Relaxed structures: In0.5Ga0.5P/In0.6875Al0.1875Ga0.125As0.125P0.875 on GaAs(001)

Each layer is strained to the substrate's lattice, and an alloy is one quasirandom cell.

Bulk In0.6875Al0.1875Ga0.125As0.125P0.875, strained in its (001) plane (3 Al, 2 As, 2 Ga, 11 In and 14 P atoms), relaxed in r2SCAN+rVV10:
32
Lattice="7.9917 0 0 0 7.9917 0 0 0 11.7842" pbc="T T T"
In 7.966 4.03 0.749
In 4.014 4.054 0.709
Al 4.007 7.945 0.717
In 7.977 7.975 0.76
P 2.109 7.979 2.103
P 2.014 3.995 2.223
P 5.88 7.881 2.193
P 5.967 4.1 2.316
In 2.043 1.946 3.686
In 5.952 1.958 3.693
In 2.032 6.032 3.681
Al 5.955 6.031 3.679
P 7.893 6.018 5.03
P 0.009 1.982 5.171
P 4.091 6.098 5.151
P 3.99 1.88 5.288
In 3.978 4.03 6.606
In 0.027 4.051 6.618
Ga 4.006 7.939 6.647
In 7.978 7.94 6.654
P 2.102 7.895 8.065
P 5.885 7.897 8.083
P 2.021 4.095 8.181
As 5.981 4.079 8.208
Ga 2.079 6.033 9.526
In 5.958 1.915 9.611
In 2.042 1.965 9.575
Al 5.912 6.071 9.566
As 0.005 6.024 10.848
P 3.99 6.106 10.972
P 0.003 1.993 11.06
P 4 1.897 11.178

A superlattice of the two layers (5 Al, 2 As, 14 Ga, 29 In and 46 P atoms), relaxed in r2SCAN:
96
Lattice="7.9917 0 0 0 7.9917 0 0 0 34.6726" pbc="T T T"
Ga 4.033 4.028 0.64
Ga 7.948 4.035 0.594
Ga 4.041 7.954 0.662
In 7.954 7.965 0.687
P 1.988 4.025 1.865
P 5.998 4.079 1.996
P 2.117 7.978 2.009
P 5.878 7.898 2.137
In 5.961 2.036 3.505
In 2.043 2.05 3.453
Ga 5.954 5.946 3.465
In 2.03 5.953 3.493
P 7.874 5.988 4.83
P 0.02 1.993 4.949
P 4.109 5.882 4.949
P 3.988 2.112 5.069
Ga 4.037 4.035 6.422
In 7.959 4.029 6.417
In 7.951 7.948 6.42
In 4.03 7.958 6.421
P 2.108 4.106 7.779
P 5.889 3.999 7.892
P 1.994 7.878 7.904
P 5.991 0.006 8.015
In 2.031 2.036 9.248
Ga 2.037 5.949 9.241
Ga 5.954 2.042 9.266
Ga 5.963 5.958 9.253
P 0.005 5.872 10.506
P 7.883 2.126 10.612
P 3.998 5.986 10.614
P 4.099 2.001 10.721
In 7.964 7.962 11.936
Ga 4.02 4.029 11.984
Ga 7.954 4.036 11.995
Ga 4.033 7.955 11.976
P 2.094 0.01 13.299
P 2.006 3.992 13.255
P 5.97 4.109 13.359
P 5.907 7.88 13.403
In 2.041 2.007 14.832
In 5.958 2.005 14.788
In 2.029 5.989 14.802
Ga 5.95 5.99 14.81
P 7.885 5.978 16.163
P 7.973 2.017 16.28
P 4.093 6.069 16.283
P 4.025 1.913 16.401
Al 4.042 7.955 17.733
In 7.941 7.956 17.725
In 4.033 4.026 17.783
In 7.936 4.034 17.784
P 2.095 7.966 19.067
P 1.997 3.993 19.241
P 5.891 7.892 19.23
P 5.973 4.087 19.387
In 2.03 1.926 20.68
In 5.966 1.947 20.747
In 2.03 6.041 20.685
Al 5.958 6.036 20.712
P 7.9 6.023 22.053
P 0.025 1.978 22.207
P 4.083 6.1 22.166
P 3.974 1.875 22.297
In 3.974 4.027 23.619
In 0.029 4.055 23.643
Ga 4.002 7.941 23.663
In 7.982 7.938 23.685
P 2.105 7.896 25.085
P 5.882 7.896 25.097
P 2.024 4.094 25.206
As 5.976 4.078 25.23
Ga 2.084 6.038 26.542
In 5.958 1.907 26.632
In 2.041 1.961 26.598
Al 5.909 6.077 26.585
As 0.008 6.045 27.859
P 3.987 6.12 27.991
P 0.003 1.976 28.082
P 3.998 1.882 28.201
In 7.971 4.036 29.515
In 4.008 4.056 29.481
Al 3.997 7.943 29.548
In 7.99 7.972 29.591
P 2.011 4 30.989
P 5.881 7.872 31.015
P 2.112 7.981 30.967
P 5.97 4.113 31.059
In 5.954 1.994 32.442
In 2.048 1.997 32.508
In 2.032 5.99 32.502
Al 5.958 5.995 32.473
P 7.883 5.932 33.85
P 7.969 2.073 33.952
P 4.103 5.995 33.961
P 4.033 1.99 34.076
